Relaxed surfaces of Zr3B5Pb (P-6m2)

Miller indices refer to the conventional cell with roughly a = 3.2 Å, c = 25.9 Å. A slab's termination, or an adsorbate's site, needn't be the most stable one. Unless it was free, the lattice is the bulk crystal's, which may come from another functional.

A (0001) slab (10 B, 2 Pb and 6 Zr atoms), relaxed in r2SCAN:
18
Lattice="3.2019 0 0 -1.6009 2.7729 0 0 0 37.8077" pbc="T T F"
Pb 0 1.849 7.41
Zr 0 0 10.147
B 1.601 0.924 11.832
B 0 1.849 11.841
Zr 0 0 13.603
B 1.601 0.924 15.374
B 0 1.849 15.375
Zr 0 0 17.147
B 1.601 0.924 18.904
B 0 1.849 18.904
Zr 0 0 20.661
B 1.601 0.924 22.434
B 0 1.849 22.432
Zr 0 0 24.205
B 1.601 0.924 25.975
B 0 1.849 25.967
Zr 0 0 27.66
Pb 0 1.849 30.397

A (10-14) slab (50 B, 10 Pb and 30 Zr atoms), relaxed in r2SCAN with the first 30 atoms held:
90
Lattice="3.2019 0 0 0 28.3805 0 0 0 27.6498" pbc="T T F"
B 0 1.806 11.642
Pb 1.601 10.136 12.166
B 0 22.24 12.285
Zr 1.601 20.248 12.443
B 1.601 1.444 12.493
B 0 18.264 12.605
Zr 0 27.832 12.651
Zr 1.601 6.976 12.833
B 1.601 25.852 12.814
B 0 5.06 13.024
Pb 1.601 13.187 13.462
B 1.601 17.899 13.454
Zr 0 15.986 13.646
B 0 25.491 13.665
Zr 1.601 23.511 13.828
B 1.601 4.702 13.876
Zr 0 2.714 14.036
B 0 21.517 13.986
B 1.601 0.722 14.194
Pb 0 9.052 14.719
B 1.601 21.156 14.837
B 0 0.361 15.045
Zr 0 19.165 14.996
B 1.601 17.18 15.157
Zr 1.601 26.748 15.203
Zr 0 5.892 15.386
B 0 24.768 15.367
B 1.601 3.976 15.576
Pb 0 12.104 16.014
B 0 16.815 16.006
Zr 1.601 8.783 7.544
Zr 0 1.508 7.651
B 0 20.253 7.841
Pb 1.601 15.435 7.885
B 1.601 28.102 7.877
B 0 7.173 8.066
B 1.601 20.075 8.302
B 0 27.655 8.539
Zr 0 18.086 8.573
B 1.601 6.792 8.797
Zr 1.601 25.664 8.755
Pb 0 11.151 8.898
Zr 0 4.849 8.974
B 0 23.829 9.046
B 1.601 2.842 9.118
B 1.601 23.394 9.732
B 0 2.493 9.935
Zr 0 21.406 9.884
B 1.601 19.351 10.056
Zr 1.601 0.539 10.161
Zr 0 8.093 10.287
B 0 26.913 10.265
B 1.601 6.131 10.482
Pb 0 14.261 10.552
B 0 18.993 10.896
Zr 1.601 17.067 11.074
B 1.601 26.556 11.107
B 0 5.77 11.308
Zr 0 24.604 11.336
Zr 1.601 3.778 11.486
B 1.601 22.622 11.453
B 1.601 24.391 16.201
Zr 1.601 14.912 16.26
Zr 0 22.416 16.316
B 0 3.626 16.416
Zr 1.601 1.614 16.52
B 1.601 20.463 16.539
B 0 28.027 16.761
B 0 20.111 17.383
Zr 1.601 18.1 17.489
Pb 1.601 7.903 17.618
B 1.601 27.67 17.605
B 0 16.163 17.736
Zr 0 25.617 17.769
B 1.601 23.626 17.919
Zr 1.601 4.75 17.983
B 0 2.877 18.127
B 1.601 15.819 18.562
B 0 23.195 18.607
B 1.601 2.455 18.782
Zr 0 13.946 18.812
Pb 1.601 11.156 18.869
Zr 1.601 21.37 18.9
Zr 0 0.659 19.096
B 0 19.375 19.109
B 1.601 26.964 19.377
B 1.601 18.942 19.775
B 0 26.782 19.829
Zr 0 17.152 20.022
Pb 0 6.51 20.253

A (10-14) slab (50 B, 10 Pb and 30 Zr atoms), relaxed in r2SCAN with the first 31 atoms held:
90
Lattice="3.2019 0 0 0 28.3805 0 0 0 27.5984" pbc="T T F"
Pb 0 9.052 11.957
B 1.601 21.156 12.075
Zr 0 19.165 12.234
B 0 0.361 12.283
B 1.601 17.18 12.395
Zr 1.601 26.748 12.441
Zr 0 5.892 12.624
B 0 24.768 12.605
B 1.601 3.976 12.814
B 0 16.815 13.245
Pb 0 12.104 13.253
Zr 1.601 14.902 13.437
B 1.601 24.407 13.456
Zr 0 22.427 13.619
B 0 3.618 13.666
Zr 1.601 1.63 13.826
B 1.601 20.434 13.777
B 0 28.019 13.985
Pb 1.601 7.968 14.509
B 0 20.073 14.628
Zr 1.601 18.081 14.786
B 1.601 27.657 14.836
B 0 16.096 14.948
Zr 0 25.664 14.994
Zr 1.601 4.809 15.176
B 1.601 23.684 15.157
B 0 2.892 15.367
Pb 1.601 11.02 15.805
B 1.601 15.731 15.797
Zr 0 13.818 15.989
B 0 23.323 16.008
Zr 0 7.677 7.304
Pb 0 14.61 7.784
B 0 26.724 7.825
B 1.601 6.108 7.881
Zr 1.601 17.324 8.255
B 0 18.96 8.34
B 1.601 26.533 8.273
Zr 0 24.451 8.544
B 0 5.721 8.602
Pb 1.601 10.041 8.673
Zr 1.601 3.728 8.759
B 1.601 22.69 8.868
B 0 1.904 9.047
B 0 22.247 9.529
Zr 1.601 20.265 9.629
B 1.601 1.489 9.74
B 0 18.282 9.921
Zr 0 27.885 9.881
B 1.601 25.836 10.042
Zr 1.601 7.012 10.089
B 0 5.034 10.267
Pb 1.601 13.153 10.352
B 1.601 17.898 10.714
Zr 0 15.989 10.864
B 0 25.476 10.884
B 1.601 4.688 11.109
Zr 1.601 23.513 11.129
B 0 21.505 11.227
Zr 0 2.715 11.342
B 1.601 0.733 11.451
B 1.601 2.52 16.214
Zr 1.601 21.36 16.168
Zr 0 0.521 16.313
B 0 19.381 16.343
B 1.601 26.944 16.541
B 1.601 19.011 17.173
Zr 0 17.029 17.281
Pb 0 6.767 17.397
B 0 26.58 17.382
B 1.601 15.055 17.482
Zr 1.601 24.567 17.489
B 0 22.614 17.719
Zr 0 3.607 17.798
B 1.601 1.727 17.95
B 0 14.738 18.294
Pb 0 9.931 18.537
B 1.601 22.258 18.537
B 0 1.272 18.605
Zr 0 20.247 18.692
Zr 1.601 12.842 18.763
B 1.601 18.279 18.895
Zr 1.601 27.818 18.894
B 0 25.83 19.114
B 0 17.867 19.56
B 1.601 25.393 19.777
B 0 14.156 19.922
Zr 1.601 15.972 19.887
Pb 1.601 5.413 20.034
Zr 0 23.593 19.999

A (10-11) slab (40 B, 8 Pb and 24 Zr atoms), relaxed in r2SCAN with the first 30 atoms held:
72
Lattice="3.2019 0 0 1.6009 26.27 0 0 0 27.5834" pbc="T T F"
B 1.601 3.024 11.549
Zr 1.601 20.411 11.536
Pb 3.202 14.247 11.811
B 1.601 6.543 11.923
Zr 1.601 23.936 11.91
Zr 3.202 1.163 12.281
B 3.202 18.56 12.269
B 3.202 22.075 12.642
Zr 3.202 4.688 12.655
Zr 3.202 8.122 13.02
B 3.202 25.587 13.015
B 1.601 18.459 13.188
B 1.601 2.829 13.388
B 1.601 21.978 13.561
B 1.601 6.344 13.761
Zr 3.202 16.684 13.929
B 1.601 25.489 13.934
Pb 1.601 10.657 14.219
B 3.202 2.731 14.307
Zr 3.202 20.119 14.293
Pb 1.601 13.954 14.569
B 3.202 6.25 14.68
Zr 3.202 23.643 14.668
Zr 1.601 0.871 15.039
B 1.601 18.267 15.026
Zr 1.601 4.395 15.413
B 1.601 21.783 15.4
Zr 1.601 7.829 15.777
B 1.601 25.294 15.772
B 3.202 18.166 15.945
B 3.202 26.106 7.88
B 1.601 26.055 8.366
B 1.601 6.867 8.634
B 3.202 6.829 9.129
Zr 3.202 24.123 9.195
Zr 1.601 1.442 9.584
B 1.601 18.73 9.901
Zr 1.601 4.962 9.954
B 1.601 22.457 10.006
Zr 1.601 8.439 10.294
B 1.601 25.853 10.252
B 3.202 18.684 10.389
B 3.202 3.117 10.672
B 3.202 22.269 10.786
B 3.202 6.64 11.014
Pb 3.202 11.008 11.203
Zr 1.601 16.875 11.237
B 3.202 25.768 11.165
B 3.202 2.532 16.157
B 3.202 21.696 16.293
B 3.202 6.049 16.51
B 3.202 25.184 16.645
Zr 1.601 16.394 16.742
Zr 1.601 19.83 16.987
B 1.601 2.428 17.063
Pb 3.202 10.315 17.29
B 1.601 5.962 17.388
Zr 1.601 23.302 17.388
Zr 3.202 0.566 17.743
Pb 3.202 13.701 17.757
B 3.202 18.047 17.786
Zr 3.202 4.106 18.121
B 3.202 21.517 18.176
Zr 3.202 7.433 18.542
B 1.601 17.968 18.664
B 1.601 2.234 18.942
B 1.601 21.303 18.932
B 3.202 2.169 19.434
Zr 3.202 16.354 19.571
Zr 3.202 19.648 19.696
Pb 1.601 9.739 20.211
Pb 1.601 13.715 20.684

A (10-13) slab (40 B, 8 Pb and 24 Zr atoms), relaxed in r2SCAN with the first 32 atoms held:
72
Lattice="3.2019 0 0 1.6009 27.4158 0 0 0 27.8909" pbc="T T F"
B 1.601 1.402 11.712
Zr 3.202 23.216 11.868
B 3.202 17.594 12.018
B 1.601 21.246 12.211
Zr 3.202 6.661 12.416
Zr 1.601 15.707 12.387
Pb 3.202 12.904 12.464
B 3.202 1.121 12.592
B 1.601 4.77 12.784
Zr 3.202 26.567 12.935
B 3.202 20.966 13.092
B 1.601 24.611 13.282
Zr 1.601 18.997 13.435
B 3.202 4.493 13.666
B 3.202 17.036 13.78
Zr 1.601 2.529 14.011
Pb 1.601 8.903 14.1
B 3.202 24.331 14.163
B 3.202 0.56 14.354
Zr 1.601 22.375 14.51
B 1.601 16.752 14.66
B 3.202 20.405 14.853
Zr 3.202 14.865 15.029
Zr 1.601 5.819 15.059
Pb 1.601 12.062 15.106
B 1.601 0.28 15.235
B 3.202 3.929 15.427
Zr 1.601 25.726 15.577
B 1.601 20.125 15.734
B 3.202 23.77 15.925
Zr 3.202 18.156 16.077
B 1.601 3.652 16.308
Zr 1.601 0.705 7.762
B 1.601 6.246 7.85
B 1.601 26.374 8.145
B 3.202 6.117 8.337
Zr 1.601 4.12 8.766
B 3.202 25.986 8.845
B 3.202 2.166 9.111
Zr 1.601 24.019 9.24
B 3.202 22.186 9.687
Zr 1.601 7.475 9.784
B 1.601 1.898 9.953
B 3.202 5.581 10.146
B 1.601 21.793 10.387
Zr 1.601 27.391 10.36
B 3.202 25.416 10.634
Zr 3.202 19.819 10.825
B 1.601 5.306 11.012
Pb 3.202 9.829 11.184
B 1.601 17.963 11.274
Zr 3.202 3.343 11.386
B 1.601 25.133 11.5
B 1.601 16.211 16.45
Zr 3.202 1.737 16.602
B 1.601 23.383 16.677
Pb 3.202 7.968 17.05
Zr 3.202 21.573 17.127
B 3.202 27.163 17.056
B 3.202 15.929 17.318
B 1.601 19.582 17.545
B 1.601 26.999 17.532
Zr 3.202 4.893 17.697
Zr 1.601 13.998 17.668
Pb 3.202 11.214 18.32
B 3.202 19.196 18.257
Zr 1.601 17.393 18.714
B 3.202 15.419 19.053
Pb 1.601 6.808 19.794
B 1.601 15.065 19.792
Zr 3.202 13.556 20.534
Pb 1.601 10.703 21.201

A (10-12) slab (40 B, 8 Pb and 24 Zr atoms), relaxed in r2SCAN with the first 32 atoms held:
72
Lattice="3.2019 0 0 0 26.7054 0 0 0 27.999" pbc="T T F"
B 0 21.716 11.628
Zr 0 4.036 11.655
Pb 0 13.631 11.802
B 1.601 2.111 12.191
Zr 1.601 19.791 12.165
Zr 0 7.414 12.372
B 0 25.17 12.362
B 0 17.873 12.702
B 1.601 5.569 12.925
Zr 1.601 23.258 12.901
B 0 1.919 13.095
B 0 21.331 13.437
B 1.601 17.678 13.606
Zr 1.601 26.698 13.631
B 0 5.381 13.83
Pb 1.601 9.812 13.826
Zr 0 15.837 14.16
B 0 24.786 14.17
B 1.601 21.14 14.341
Zr 1.601 3.46 14.367
Pb 1.601 13.055 14.514
B 0 1.535 14.903
Zr 0 19.215 14.877
Zr 1.601 6.838 15.084
B 1.601 24.594 15.074
B 1.601 17.298 15.415
B 0 4.993 15.637
Zr 0 22.682 15.613
B 1.601 1.343 15.807
B 1.601 20.756 16.149
B 0 17.102 16.318
Zr 0 26.122 16.343
B 1.601 6.553 7.861
B 0 6.468 8.341
Zr 1.601 4.479 8.963
B 0 2.719 9.609
Zr 1.601 7.966 9.667
B 0 6.109 10.207
B 1.601 2.449 10.349
Zr 0 23.735 10.297
B 1.601 18.286 10.363
B 0 18.196 10.846
B 1.601 22.013 10.847
Zr 0 0.597 10.95
Pb 0 10.44 10.856
B 1.601 5.93 11.103
Zr 1.601 16.306 11.5
B 1.601 25.349 11.487
B 1.601 4.799 16.497
Pb 0 9.138 16.858
Zr 1.601 15.241 16.909
B 1.601 24.236 16.913
Zr 0 2.855 17.039
B 0 20.559 17.03
Zr 1.601 18.629 17.52
B 1.601 1.004 17.634
Pb 0 12.449 17.635
Zr 0 6.136 17.807
B 0 24.048 17.807
B 0 16.768 18.129
B 0 0.727 18.38
Zr 1.601 22.061 18.353
B 0 20.144 18.869
B 1.601 16.593 18.993
Zr 1.601 25.709 19.026
B 1.601 19.861 19.62
Pb 1.601 8.279 19.696
Zr 0 14.881 19.71
B 0 23.703 19.674
B 1.601 23.61 20.145
Zr 0 18.152 20.198
Pb 1.601 12.139 20.547

A (10-10) slab (40 B, 8 Pb and 24 Zr atoms), relaxed in r2SCAN with the first 30 atoms held:
72
Lattice="3.2019 0 0 0 26.1233 0 0 0 26.0917" pbc="T T F"
B 0 0 11.197
B 0 3.531 11.197
B 0 7.067 11.197
Pb 0 11.404 11.197
Pb 0 14.719 11.197
B 0 19.057 11.197
B 0 22.592 11.197
B 1.601 0 12.122
B 1.601 3.531 12.122
B 1.601 7.07 12.122
B 1.601 19.053 12.122
B 1.601 22.592 12.122
Zr 0 1.758 13.046
Zr 0 5.303 13.046
Zr 0 8.756 13.046
Zr 0 17.367 13.046
Zr 0 20.82 13.046
Zr 0 24.365 13.046
B 1.601 0 13.97
B 1.601 3.531 13.97
B 1.601 7.067 13.97
Pb 1.601 11.404 13.97
Pb 1.601 14.719 13.97
B 1.601 19.057 13.97
B 1.601 22.592 13.97
B 0 0 14.894
B 0 3.531 14.894
B 0 7.07 14.894
B 0 19.053 14.894
B 0 22.592 14.894
Zr 0 8.52 7.504
Zr 0 17.642 7.495
Zr 0 24.347 7.625
Pb 1.601 11.243 7.973
Pb 1.601 14.91 7.983
B 1.601 22.767 8.532
B 1.601 25.926 8.537
B 1.601 7.216 8.57
B 1.601 18.935 8.561
B 1.601 3.521 8.785
B 0 3.528 9.29
B 0 22.623 9.331
B 0 26.05 9.337
B 0 7.123 9.385
B 0 19.04 9.381
Zr 1.601 20.843 10.234
Zr 1.601 1.687 10.255
Zr 1.601 5.354 10.276
Zr 1.601 8.836 10.309
Zr 1.601 17.309 10.297
Zr 1.601 24.351 10.375
Zr 1.601 20.832 15.72
Zr 1.601 1.798 15.757
Zr 1.601 5.261 15.761
Zr 1.601 8.704 15.902
Zr 1.601 17.411 15.902
Zr 1.601 24.364 15.877
B 0 3.524 16.725
B 0 0.036 16.771
B 0 7.019 16.796
B 0 19.113 16.766
B 0 22.562 16.756
Pb 0 11.411 16.88
Pb 0 14.705 16.892
B 1.601 0.177 17.567
B 1.601 3.529 17.61
B 1.601 6.891 17.575
B 1.601 19.24 17.555
B 1.601 22.415 17.562
Zr 0 1.742 18.465
Zr 0 5.288 18.472
Zr 0 20.85 18.469

A (10-10) slab (40 B, 8 Pb and 24 Zr atoms), relaxed in r2SCAN with the first 36 atoms held:
72
Lattice="3.2019 0 0 0 26.1233 0 0 0 27.016" pbc="T T F"
B 1.601 0 11.197
B 1.601 3.531 11.197
B 1.601 7.07 11.197
B 1.601 19.053 11.197
B 1.601 22.592 11.197
Zr 0 1.758 12.122
Zr 0 5.303 12.122
Zr 0 8.756 12.122
Zr 0 17.367 12.122
Zr 0 20.82 12.122
Zr 0 24.365 12.122
B 1.601 0 13.046
B 1.601 3.531 13.046
B 1.601 7.067 13.046
Pb 1.601 11.404 13.046
Pb 1.601 14.719 13.046
B 1.601 19.057 13.046
B 1.601 22.592 13.046
B 0 0 13.97
B 0 3.531 13.97
B 0 7.07 13.97
B 0 19.053 13.97
B 0 22.592 13.97
Zr 1.601 1.758 14.894
Zr 1.601 5.303 14.894
Zr 1.601 8.756 14.894
Zr 1.601 17.367 14.894
Zr 1.601 20.82 14.894
Zr 1.601 24.365 14.894
B 0 0 15.819
B 0 3.531 15.819
B 0 7.067 15.819
Pb 0 11.404 15.819
Pb 0 14.719 15.819
B 0 19.057 15.819
B 0 22.592 15.819
B 1.601 7.03 7.888
B 1.601 19.093 7.888
B 0 7.04 8.389
B 0 19.083 8.389
Zr 1.601 5.278 9.397
Zr 1.601 8.776 9.364
Zr 1.601 17.347 9.364
Zr 1.601 20.846 9.397
Zr 1.601 1.734 9.452
Zr 1.601 24.39 9.452
Pb 0 11.421 9.912
Pb 0 14.702 9.912
B 0 0 10.303
B 0 3.489 10.306
B 0 7.063 10.282
B 0 19.06 10.282
B 0 22.634 10.306
B 1.601 0 16.736
B 1.601 3.564 16.733
B 1.601 7.099 16.701
B 1.601 19.024 16.701
B 1.601 22.559 16.733
Zr 0 5.36 17.605
Zr 0 8.764 17.622
Zr 0 17.359 17.622
Zr 0 20.763 17.605
Zr 0 1.797 17.652
Zr 0 24.327 17.652
B 1.601 0 18.639
B 1.601 3.619 18.635
B 1.601 22.504 18.635
Pb 1.601 11.311 18.825
Pb 1.601 14.812 18.825
B 0 3.593 19.144
B 0 22.53 19.144
B 0 0 19.165
